Relaxed structures from a DFT study of N2H4 adsorbed on bare α-quartz SiO2(0001), closed by siloxane bridges

They can include metastable forms and reference structures, such as a clean host or a free molecule. Learned potentials proposed many of the starting structures, and made any amorphous part.

A slab (H18N2O77Si35), relaxed in r2SCAN+rVV10 with the first 56 atoms held:
132
Lattice="12.8783 0 0 -6.4392 11.153 0 0 0 25" pbc="T T F"
O 4.898 0.035 5
H 0.004 0.703 5.009
O 0.299 1.628 5
H 8.283 2.296 5.009
O 8.578 3.221 5
H 3.683 3.89 5.009
O 3.978 4.815 5
H -0.916 5.483 5.009
O -0.621 6.408 5
H 7.363 7.076 5.009
O 7.658 8.001 5
H 2.764 8.669 5.009
O 3.058 9.595 5
H -1.836 10.263 5.009
H 6.634 0.006 5.192
H 2.035 1.599 5.192
H 10.314 3.192 5.192
H 5.714 4.786 5.192
H 1.115 6.379 5.192
H -3.485 7.972 5.192
H 4.794 9.565 5.192
O 7.541 0.274 5.441
O 2.942 1.867 5.441
O -1.658 3.46 5.441
O 6.621 5.053 5.441
O 2.022 6.647 5.441
O -2.578 8.24 5.441
O 5.701 9.833 5.441
Si 4.106 0.968 6.098
Si -0.493 2.562 6.098
Si 7.786 4.155 6.098
Si 3.187 5.748 6.098
Si -1.413 7.341 6.098
Si 6.866 8.935 6.098
Si 2.267 10.528 6.098
O 9.677 0.513 6.697
O 5.077 2.107 6.697
O 0.478 3.7 6.697
O 8.757 5.293 6.697
O 4.157 6.887 6.697
O -0.442 8.48 6.697
O -5.042 10.073 6.697
O -0.869 1.538 7.291
O 7.41 3.131 7.291
O 2.81 4.724 7.291
O -1.789 6.317 7.291
O 6.49 7.911 7.291
O 1.891 9.504 7.291
O -2.709 11.097 7.291
Si 10.744 0.739 7.89
Si 6.144 2.333 7.89
Si 1.545 3.926 7.89
Si -3.054 5.519 7.89
Si 5.224 7.113 7.89
Si 0.625 8.706 7.89
Si -3.974 10.299 7.89
O 1.96 2.474 8.443
O 5.602 5.652 8.446
O 1.06 7.25 8.416
O 4.696 10.432 8.448
O 6.525 0.874 8.462
O 10.256 4.091 8.507
O -3.587 8.849 8.466
O 10.184 1.587 9.14
O 5.555 3.165 9.138
O 0.95 4.758 9.132
O -3.663 6.363 9.122
O 4.619 7.939 9.132
O 0.026 9.527 9.138
O -4.572 11.133 9.129
Si 1.847 1.483 9.7
Si 5.515 4.668 9.712
Si 0.948 6.27 9.681
Si -3.676 7.852 9.723
Si 4.605 9.441 9.707
Si -0.001 11.03 9.719
Si 10.153 3.081 9.77
O 0.515 1.601 10.618
O 8.748 3.161 10.605
O -0.384 6.443 10.587
O 7.679 0.226 10.693
O 3.079 1.828 10.691
O 4.197 4.744 10.662
O 6.741 5.077 10.683
O 2.188 6.615 10.662
O 7.897 7.935 10.689
O -2.442 8.228 10.697
O 3.297 9.56 10.662
O 5.856 9.774 10.674
O -1.314 11.128 10.673
O -1.593 3.404 10.857
Si 0.451 1.425 12.232
Si 8.702 3.032 12.223
Si -0.416 6.224 12.2
Si 7.808 0.315 12.304
Si 3.186 1.904 12.303
Si 4.134 4.615 12.286
Si 6.848 5.096 12.298
Si 2.29 6.708 12.276
Si 7.847 7.777 12.311
Si -2.308 8.266 12.31
Si 3.262 9.407 12.286
Si 5.989 9.864 12.284
Si -1.363 10.982 12.297
Si -1.426 3.527 12.538
O -0.275 4.673 12.551
O -5.849 11.025 12.648
O 8.822 1.492 12.692
O 4.194 3.071 12.733
O 7.891 6.228 12.745
O 3.331 7.852 12.695
O -1.295 9.433 12.731
O -0.899 2.01 12.839
O 7.329 3.643 12.79
O 2.79 5.284 12.843
O -1.767 6.834 12.815
O 3.731 0.495 12.86
O 6.352 0.578 12.941
O 1.716 2.185 12.91
O 9.901 3.844 12.922
O 5.397 5.381 12.934
O 0.828 7.013 12.87
O 6.509 8.458 12.866
O 1.925 10.067 12.868
O 4.54 10.156 12.925
O -3.756 8.514 12.968
H 0.722 3.627 14.517
N -1.258 3.715 14.701
H 11.177 2.868 15.047
H -1.826 4.5 15.005
N 0.064 3.888 15.244
H 0.196 3.253 16.022

A slab (H18N2O77Si35), relaxed in r2SCAN+rVV10 with the first 56 atoms held:
132
Lattice="12.8783 0 0 -6.4392 11.153 0 0 0 25" pbc="T T F"
O 4.898 0.035 5
H 0.004 0.703 5.009
O 0.299 1.628 5
H 8.283 2.296 5.009
O 8.578 3.221 5
H 3.683 3.89 5.009
O 3.978 4.815 5
H -0.916 5.483 5.009
O -0.621 6.408 5
H 7.363 7.076 5.009
O 7.658 8.001 5
H 2.764 8.669 5.009
O 3.058 9.595 5
H -1.836 10.263 5.009
H 6.634 0.006 5.192
H 2.035 1.599 5.192
H 10.314 3.192 5.192
H 5.714 4.786 5.192
H 1.115 6.379 5.192
H -3.485 7.972 5.192
H 4.794 9.565 5.192
O 7.541 0.274 5.441
O 2.942 1.867 5.441
O -1.658 3.46 5.441
O 6.621 5.053 5.441
O 2.022 6.647 5.441
O -2.578 8.24 5.441
O 5.701 9.833 5.441
Si 4.106 0.968 6.098
Si -0.493 2.562 6.098
Si 7.786 4.155 6.098
Si 3.187 5.748 6.098
Si -1.413 7.341 6.098
Si 6.866 8.935 6.098
Si 2.267 10.528 6.098
O 9.677 0.513 6.697
O 5.077 2.107 6.697
O 0.478 3.7 6.697
O 8.757 5.293 6.697
O 4.157 6.887 6.697
O -0.442 8.48 6.697
O -5.042 10.073 6.697
O -0.869 1.538 7.291
O 7.41 3.131 7.291
O 2.81 4.724 7.291
O -1.789 6.317 7.291
O 6.49 7.911 7.291
O 1.891 9.504 7.291
O -2.709 11.097 7.291
Si 10.744 0.739 7.89
Si 6.144 2.333 7.89
Si 1.545 3.926 7.89
Si -3.054 5.519 7.89
Si 5.224 7.113 7.89
Si 0.625 8.706 7.89
Si -3.974 10.299 7.89
O 1.96 2.473 8.443
O 5.602 5.651 8.445
O 1.058 7.25 8.418
O 4.696 10.432 8.448
O 6.525 0.874 8.462
O 10.256 4.091 8.507
O -3.587 8.849 8.466
O 10.184 1.587 9.14
O 5.555 3.165 9.138
O 0.951 4.757 9.133
O -3.664 6.363 9.122
O 4.619 7.939 9.132
O 0.026 9.528 9.138
O -4.572 11.133 9.129
Si 1.847 1.483 9.7
Si 5.515 4.668 9.712
Si 0.948 6.27 9.682
Si -3.676 7.852 9.723
Si 4.605 9.441 9.707
Si -0.001 11.03 9.719
Si 10.153 3.081 9.77
O 0.515 1.601 10.617
O 8.747 3.161 10.604
O -0.384 6.44 10.589
O 7.678 0.225 10.693
O 3.078 1.828 10.691
O 4.196 4.743 10.661
O 6.74 5.078 10.683
O 2.188 6.616 10.663
O 7.897 7.935 10.689
O -2.441 8.227 10.697
O 3.297 9.56 10.662
O 5.856 9.773 10.674
O -1.314 11.128 10.673
O -1.594 3.405 10.857
Si 0.45 1.424 12.231
Si 8.7 3.032 12.222
Si -0.416 6.222 12.203
Si 7.807 0.315 12.304
Si 3.185 1.904 12.303
Si 4.133 4.615 12.286
Si 6.847 5.096 12.298
Si 2.289 6.708 12.277
Si 7.847 7.777 12.311
Si -2.308 8.266 12.31
Si 3.261 9.407 12.286
Si 5.989 9.864 12.283
Si -1.364 10.982 12.297
Si -1.428 3.526 12.539
O -0.278 4.673 12.557
O -5.849 11.025 12.648
O 8.821 1.493 12.692
O 4.193 3.071 12.733
O 7.89 6.228 12.745
O 3.33 7.852 12.696
O -1.295 9.433 12.731
O -0.9 2.008 12.838
O 7.327 3.643 12.789
O 2.789 5.284 12.843
O -1.768 6.835 12.816
O 3.73 0.495 12.86
O 6.351 0.578 12.941
O 1.715 2.185 12.91
O 9.899 3.845 12.92
O 5.396 5.381 12.933
O 0.828 7.012 12.872
O 6.509 8.458 12.866
O 1.924 10.067 12.868
O 4.54 10.156 12.925
O -3.756 8.514 12.968
H 0.711 3.583 14.534
N -1.268 3.706 14.703
H 11.155 2.863 15.043
H -1.83 4.496 15.006
N 0.052 3.863 15.254
H 0.168 3.235 16.04

A slab (H18N2O77Si35), relaxed in r2SCAN+rVV10 with the first 56 atoms held:
132
Lattice="12.8783 0 0 -6.4392 11.153 0 0 0 25" pbc="T T F"
O 4.898 0.035 5
H 0.004 0.703 5.009
O 0.299 1.628 5
H 8.283 2.296 5.009
O 8.578 3.221 5
H 3.683 3.89 5.009
O 3.978 4.815 5
H -0.916 5.483 5.009
O -0.621 6.408 5
H 7.363 7.076 5.009
O 7.658 8.001 5
H 2.764 8.669 5.009
O 3.058 9.595 5
H -1.836 10.263 5.009
H 6.634 0.006 5.192
H 2.035 1.599 5.192
H 10.314 3.192 5.192
H 5.714 4.786 5.192
H 1.115 6.379 5.192
H -3.485 7.972 5.192
H 4.794 9.565 5.192
O 7.541 0.274 5.441
O 2.942 1.867 5.441
O -1.658 3.46 5.441
O 6.621 5.053 5.441
O 2.022 6.647 5.441
O -2.578 8.24 5.441
O 5.701 9.833 5.441
Si 4.106 0.968 6.098
Si -0.493 2.562 6.098
Si 7.786 4.155 6.098
Si 3.187 5.748 6.098
Si -1.413 7.341 6.098
Si 6.866 8.935 6.098
Si 2.267 10.528 6.098
O 9.677 0.513 6.697
O 5.077 2.107 6.697
O 0.478 3.7 6.697
O 8.757 5.293 6.697
O 4.157 6.887 6.697
O -0.442 8.48 6.697
O -5.042 10.073 6.697
O -0.869 1.538 7.291
O 7.41 3.131 7.291
O 2.81 4.724 7.291
O -1.789 6.317 7.291
O 6.49 7.911 7.291
O 1.891 9.504 7.291
O -2.709 11.097 7.291
Si 10.744 0.739 7.89
Si 6.144 2.333 7.89
Si 1.545 3.926 7.89
Si -3.054 5.519 7.89
Si 5.224 7.113 7.89
Si 0.625 8.706 7.89
Si -3.974 10.299 7.89
O 1.964 2.472 8.436
O 5.601 5.652 8.447
O 1.05 7.247 8.417
O 4.689 10.43 8.446
O 6.524 0.874 8.46
O 10.262 4.096 8.515
O -3.591 8.847 8.461
O 10.197 1.593 9.144
O 5.553 3.165 9.138
O 0.952 4.753 9.135
O -3.665 6.363 9.121
O 4.608 7.936 9.128
O 0.028 9.528 9.139
O -4.566 11.131 9.132
Si 1.848 1.484 9.694
Si 5.511 4.668 9.713
Si 0.94 6.266 9.68
Si -3.68 7.852 9.719
Si 4.594 9.438 9.704
Si -0.003 11.032 9.719
Si 10.166 3.087 9.781
O 0.508 1.595 10.597
O 8.754 3.165 10.608
O -0.396 6.421 10.585
O 7.675 0.23 10.695
O 3.07 1.836 10.694
O 4.191 4.744 10.662
O 6.735 5.079 10.685
O 2.174 6.623 10.664
O 7.895 7.93 10.687
O -2.444 8.236 10.692
O 3.287 9.559 10.661
O 5.848 9.761 10.667
O -1.319 11.133 10.67
O -1.592 3.42 10.878
Si 0.44 1.404 12.21
Si 8.698 3.038 12.225
Si -0.435 6.215 12.197
Si 7.801 0.323 12.306
Si 3.164 1.909 12.308
Si 4.123 4.618 12.288
Si 6.84 5.096 12.299
Si 2.276 6.713 12.277
Si 7.842 7.772 12.309
Si -2.317 8.279 12.303
Si 3.254 9.412 12.286
Si 5.985 9.852 12.276
Si -1.372 10.994 12.295
Si -1.431 3.5 12.575
O -0.303 4.678 12.605
O -5.84 11.005 12.625
O 8.817 1.498 12.695
O 4.171 3.077 12.741
O 7.889 6.224 12.747
O 3.311 7.858 12.701
O -1.304 9.444 12.73
O -0.932 1.954 12.798
O 7.32 3.642 12.788
O 2.781 5.293 12.843
O -1.779 6.847 12.811
O 3.72 0.502 12.858
O 6.344 0.587 12.939
O 1.688 2.178 12.903
O 9.891 3.85 12.934
O 5.389 5.381 12.934
O 0.81 7.004 12.873
O 6.498 8.444 12.861
O 1.919 10.075 12.869
O 4.539 10.152 12.921
O -3.764 8.518 12.964
N -1.207 3.557 14.652
H -0.231 3.403 14.895
H -2.495 5.029 14.898
H 11.165 2.778 15.067
H -0.965 5.469 15.127
N -1.639 4.748 15.373
